Relaxed structures: C2/c Ta2O5(110) on Fd-3m Si(100)

2 cells of Ta2O5(110) on 5 of Si(100), with [001] along [001]; the film is strained by +2.6% and −2.0% in the plane and +0.2% along its normal. The learned potential PET-MAD placed the film on the substrate, for up to three pairs of terminations. DFT then relaxed up to 6 Å on each side of the interface, with the rest of the substrate held and the rest of the film rigid, and the same atoms of each slab alone.

The interface (10 H, 80 O, 85 Si and 32 Ta atoms), relaxed in r2SCAN+rVV10:
207
Lattice="3.8403 3.8403 0 -11.5209 7.6806 0 0 0 56" pbc="T T F"
H -1.918 1.659 7.055
H -5.758 5.5 7.055
H -1.917 5.5 7.055
H -9.598 9.34 7.055
H -5.758 9.34 7.055
H -1.926 3.691 8.205
H 1.915 3.691 8.205
H -9.606 7.531 8.205
H -5.766 7.531 8.205
H -1.926 7.531 8.205
Si -1.92 2.223 8.429
Si 1.92 2.223 8.429
Si -5.761 6.063 8.429
Si -1.92 6.063 8.429
Si -5.761 9.904 8.429
Si -0.001 1.895 9.72
Si -7.682 5.736 9.72
Si -3.842 5.736 9.72
Si -0.001 5.736 9.72
Si -7.682 9.576 9.72
Si -3.84 3.818 11.077
Si 0 3.818 11.077
Si -7.68 7.658 11.077
Si -3.84 7.658 11.077
Si -7.68 11.498 11.077
Si -5.761 3.842 12.433
Si -1.921 3.842 12.433
Si 1.92 3.842 12.433
Si -9.601 7.683 12.433
Si -5.761 7.683 12.433
Si -1.92 1.92 13.787
Si 1.92 1.92 13.787
Si -5.76 5.76 13.787
Si -1.92 5.76 13.787
Si -5.76 9.601 13.787
Si 0 1.92 15.145
Si -7.681 5.76 15.145
Si -3.84 5.76 15.145
Si 0 5.76 15.145
Si -7.681 9.601 15.145
Si 0 0 16.503
Si -3.84 3.84 16.503
Si 0 3.84 16.503
Si -7.681 7.681 16.503
Si -3.84 7.681 16.503
Si -5.76 3.84 17.86
Si -1.92 3.84 17.86
Si 1.92 3.84 17.86
Si -9.601 7.681 17.86
Si -5.76 7.681 17.86
Si -1.92 1.92 19.218
Si 1.92 1.92 19.218
Si -5.76 5.76 19.218
Si -1.92 5.76 19.218
Si -5.76 9.601 19.218
Si 0 1.92 20.576
Si -7.681 5.76 20.576
Si -3.84 5.76 20.576
Si 0 5.76 20.576
Si -7.681 9.601 20.576
Si 0 0 21.934
Si -3.84 3.84 21.934
Si 0 3.84 21.934
Si -7.681 7.681 21.934
Si -3.84 7.681 21.934
Si -5.76 3.84 23.291
Si -1.92 3.84 23.291
Si 1.92 3.84 23.291
Si -9.601 7.681 23.291
Si -5.76 7.681 23.291
Si -1.92 1.92 24.649
Si 1.92 1.92 24.649
Si -5.76 5.76 24.649
Si -1.92 5.76 24.649
Si -5.76 9.601 24.649
Si -0.005 1.935 25.956
Si -7.683 5.716 26.011
Si -3.848 5.794 25.966
Si 0.012 5.782 26.063
Si -7.675 9.59 26.055
Si -0.033 0.077 27.348
Si 0.006 3.79 27.375
Si -3.817 3.955 27.364
Si -7.626 7.597 27.384
Si -3.908 7.639 27.4
Si -1.938 7.632 28.648
Si -9.598 7.682 28.62
Si 1.922 3.789 28.759
Si -1.89 3.894 28.77
Si -5.78 7.58 28.895
Si -2.638 1.93 29.874
Si -8.867 9.585 29.95
Si -6.448 9.594 29.9
Si -1.233 5.85 29.98
Si -6.069 5.55 30.189
O -7.353 5.725 31.229
O 0.099 0.878 31.528
O -5.063 4.979 31.452
Ta -9.778 7.677 31.529
O -2.389 2.174 31.581
Ta -3.868 3.495 31.999
O -8.409 8.325 32.65
O -0.374 3.656 32.655
O -2.719 4.726 32.7
O -5.952 7.519 32.654
Ta -0.74 1.767 33.018
Ta -6.531 5.67 33.075
O -6.396 10.339 33.086
O -0.705 6.469 33.423
O 2.354 4.005 33.716
O -3.279 7.805 33.674
Ta -6.899 8.701 33.778
Ta -1.236 4.682 34.035
O 0.717 1.787 34.203
O -4.966 5.597 34.172
O -1.876 2.781 34.488
O -7.552 6.576 34.461
O 0.293 4.517 35.21
Ta -3.926 6.781 35.226
O -5.423 8.382 35.153
O -8.183 9.46 35.178
Ta 1.89 2.904 35.25
O -2.475 5.591 35.277
O -4.103 3.387 36.196
Ta -8.374 6.063 36.22
O -9.86 7.248 36.186
Ta -2.621 2.219 36.252
O 2.719 4.465 36.32
O -3.033 8.311 36.322
O 0.982 2.363 36.992
O -4.779 6.203 36.992
O -1.486 3.296 37.247
O -7.247 7.136 37.247
Ta -5.269 4.189 37.48
Ta -11.029 8.029 37.48
O 0.589 5.068 37.762
O -5.171 8.909 37.762
O -2.036 6.447 38.229
O -7.797 10.287 38.229
Ta -0.02 3.488 38.512
Ta -5.781 7.329 38.512
O -3.802 4.379 38.746
O -9.562 8.219 38.746
O -0.507 1.472 39
O -6.268 5.312 39
O 1.586 3.199 39.663
O -4.175 7.039 39.663
O -1.196 4.281 39.806
Ta -2.701 5.447 39.792
O -6.957 8.121 39.806
Ta -8.462 9.288 39.792
Ta -1.358 0.924 40.716
O -2.861 2.09 40.701
Ta -7.119 4.764 40.716
O -8.621 5.931 40.701
O -1.803 7.011 40.846
O -7.564 10.851 40.846
O -3.548 4.897 41.508
O -9.309 8.737 41.508
O -0.256 1.99 41.763
O -6.017 5.83 41.763
Ta -4.038 2.882 41.997
Ta -9.799 6.723 41.997
O 1.819 3.762 42.279
O -3.941 7.602 42.279
O -0.806 5.14 42.746
O -6.566 8.981 42.746
Ta 1.21 2.182 43.029
Ta -4.551 6.022 43.029
O -2.572 3.072 43.263
O -8.332 6.912 43.263
O -5.037 4.005 43.517
O -10.798 7.846 43.517
O -2.935 5.755 44.216
O -8.695 9.596 44.216
O 0.04 3.013 44.275
Ta -1.479 4.161 44.265
O -5.721 6.854 44.275
Ta -7.24 8.001 44.265
O 2.313 4.671 45.258
O -0.523 5.713 45.295
Ta -2.031 7.323 45.315
O -3.447 8.511 45.258
O -6.284 9.553 45.295
Ta -7.792 11.164 45.315
O -2.175 3.565 46.033
O -7.935 7.405 46.033
O -4.696 4.509 46.376
O -10.457 8.35 46.376
Ta 0.97 5.558 46.474
Ta -4.79 9.398 46.474
O -2.579 6.178 46.853
O -8.34 10.018 46.853
O 0.476 3.715 46.952
O -5.284 7.556 46.952
Ta -3.254 4.647 47.711
Ta -9.014 8.487 47.711
O -1.303 1.455 47.798
O -7.064 5.296 47.798
O -3.649 2.693 47.887
O -9.409 6.533 47.887
Ta -0.248 2.8 48.337
Ta -6.008 6.64 48.337
O -1.58 4.067 48.823
O -7.341 7.908 48.823
O 1.326 1.79 48.935
O -4.434 5.631 48.935

The strained slab of C2/c Ta2O5(110) alone (80 O and 32 Ta atoms), relaxed in r2SCAN+rVV10:
112
Lattice="3.8403 3.8403 0 -11.5209 7.6806 0 0 0 30.72" pbc="T T F"
O 0.387 0.773 6.678
O -5.373 4.613 6.678
O -2.445 2.32 6.784
O -8.206 6.16 6.784
Ta -3.797 3.577 7.253
Ta -9.557 7.417 7.253
O -0.401 3.719 7.714
O -6.161 7.559 7.714
O -2.756 4.916 7.824
O -8.517 8.756 7.824
Ta -0.782 1.752 7.893
Ta -6.542 5.593 7.893
O -0.671 6.513 8.651
O -6.431 10.354 8.651
O 2.393 4.07 8.775
O -3.367 7.91 8.775
Ta -1.18 4.676 9.143
Ta -6.941 8.516 9.143
O 0.654 1.915 9.237
O -5.106 5.756 9.237
O -1.866 2.835 9.583
O -7.627 6.675 9.583
Ta 1.832 2.929 10.313
O 0.318 4.532 10.322
Ta -3.929 6.769 10.313
O -5.443 8.373 10.322
O -2.512 5.577 10.36
O -8.272 9.417 10.36
Ta -2.573 2.245 11.345
O -4.087 3.399 11.326
Ta -8.334 6.086 11.345
O -9.848 7.239 11.326
O 2.732 4.494 11.404
O -3.028 8.334 11.404
O 0.997 2.393 12.098
O -4.764 6.234 12.098
O -1.472 3.326 12.353
O -7.232 7.167 12.353
Ta -5.254 4.219 12.587
Ta -11.014 8.059 12.587
O 0.604 5.099 12.868
O -5.157 8.939 12.868
O -2.021 6.477 13.336
O -7.782 10.317 13.336
Ta -0.006 3.519 13.619
Ta -5.766 7.359 13.619
O -3.787 4.409 13.852
O -9.548 8.249 13.852
O -0.493 1.502 14.107
O -6.253 5.342 14.107
O 1.601 3.229 14.769
O -4.16 7.069 14.769
O -1.182 4.311 14.913
Ta -2.686 5.478 14.899
O -6.942 8.151 14.913
Ta -8.447 9.318 14.899
Ta -1.344 0.954 15.822
O -2.846 2.12 15.808
Ta -7.104 4.794 15.822
O -8.607 5.961 15.808
O -1.789 7.041 15.952
O -7.549 10.882 15.952
O -3.534 4.927 16.614
O -9.294 8.767 16.614
O -0.242 2.02 16.87
O -6.002 5.86 16.87
Ta -4.024 2.913 17.103
Ta -9.784 6.753 17.103
O 1.834 3.792 17.385
O -3.926 7.632 17.385
O -0.791 5.17 17.852
O -6.551 9.011 17.852
Ta 1.224 2.212 18.136
Ta -4.536 6.052 18.136
O -2.557 3.102 18.369
O -8.318 6.943 18.369
O -5.023 4.036 18.623
O -10.783 7.876 18.623
O -2.92 5.785 19.322
O -8.68 9.626 19.322
O 0.054 3.043 19.381
Ta -1.464 4.191 19.372
O -5.706 6.884 19.381
Ta -7.225 8.031 19.372
O 2.328 4.701 20.364
O -0.509 5.743 20.401
Ta -2.017 7.354 20.421
O -3.433 8.541 20.364
O -6.269 9.583 20.401
Ta -7.777 11.194 20.421
O -2.16 3.595 21.139
O -7.921 7.435 21.139
O -4.682 4.54 21.483
O -10.442 8.38 21.483
Ta 0.985 5.588 21.581
Ta -4.776 9.428 21.581
O -2.565 6.208 21.959
O -8.325 10.048 21.959
O 0.491 3.745 22.058
O -5.27 7.586 22.058
Ta -3.239 4.677 22.817
Ta -8.999 8.517 22.817
O -1.289 1.486 22.904
O -7.049 5.326 22.904
O -3.634 2.723 22.993
O -9.395 6.563 22.993
Ta -0.233 2.83 23.443
Ta -5.994 6.67 23.443
O -1.566 4.098 23.929
O -7.326 7.938 23.929
O 1.341 1.821 24.041
O -4.42 5.661 24.041
